Relaxed point defects in La3AgSb2Te2 (Cc)

Each is one defect in a periodic cell, named by the atoms that it adds and removes. Nearby atoms may have rearranged, and its site needn't be the most stable one. Unless it was free, the lattice is the bulk crystal's, which may come from another functional.

One Ag vacancy (Ag7La24Sb16Te16), relaxed in r2SCAN+rVV10:
63
Lattice="-0.0129 0 -13.9063 0 13.9459 0 9.9074 -20.9188 -6.9451" pbc="T T T"
Sb 9.126 -6.922 -19.758
Te 9.174 -10.402 -18.458
Ag 9.887 -13.102 -18.248
La 7.527 -4.295 -18.229
Te 5.727 -11.601 -17.359
Sb 8.134 -15.03 -17.284
La 9.783 -7.799 -16.62
La 4.944 -0.826 -16.518
Sb 6.648 -7.034 -16.297
La 8.572 -12.274 -15.496
La 3.73 -5.111 -15.522
Te 6.703 -3.476 -14.994
Te 1.75 3.421 -14.997
La 5.056 -9.657 -14.751
Ag 2.455 6.127 -14.765
Te 8.221 -9.375 -13.902
Te 3.254 -2.356 -13.886
Sb 5.681 1.054 -13.925
Sb 0.68 8.078 -13.944
La 7.313 -6.16 -13.181
La 2.367 0.815 -13.153
Sb 9.079 -13.965 -12.825
Sb 4.179 -6.932 -12.809
La 6.282 -1.789 -12.201
La 1.216 5.111 -12.045
Te 9.213 -17.373 -11.508
Te 4.233 3.561 -11.494
Ag 9.892 -20.088 -11.281
La 7.548 -11.311 -11.304
La 2.585 -4.309 -11.292
Ag 4.924 0.852 -11.277
Sb 8.107 -8.077 -10.459
Te 5.763 -4.57 -10.453
Sb 3.158 -1.096 -10.458
Te 0.774 2.365 -10.4
La 9.798 -14.737 -9.685
La 4.837 -7.753 -9.678
Sb 6.664 -13.993 -9.345
Sb 1.703 6.943 -9.336
La 8.664 -5.111 -8.571
La 3.702 1.873 -8.558
Te 6.723 -10.538 -8.032
Te 1.753 -3.558 -8.044
La 5.06 -2.649 -7.854
Ag 7.407 -7.817 -7.807
Ag 2.453 -0.838 -7.807
La -0.002 4.412 -7.823
Sb 5.625 -5.867 -6.985
Sb 0.67 1.12 -6.988
Te 8.219 -16.309 -6.935
Te 3.24 4.626 -6.949
La 7.327 -13.175 -6.18
La 2.321 7.773 -6.181
Sb 4.192 0.021 -5.833
La 6.188 -8.843 -5.095
La 1.265 -1.859 -5.089
Te 4.267 -3.403 -4.547
La 2.589 2.637 -4.354
Ag 4.933 -6.124 -4.342
Sb 3.17 5.866 -3.503
Te 0.806 9.342 -3.456
Sb 1.739 -0.055 -2.382
La 0.107 11.299 -0.868
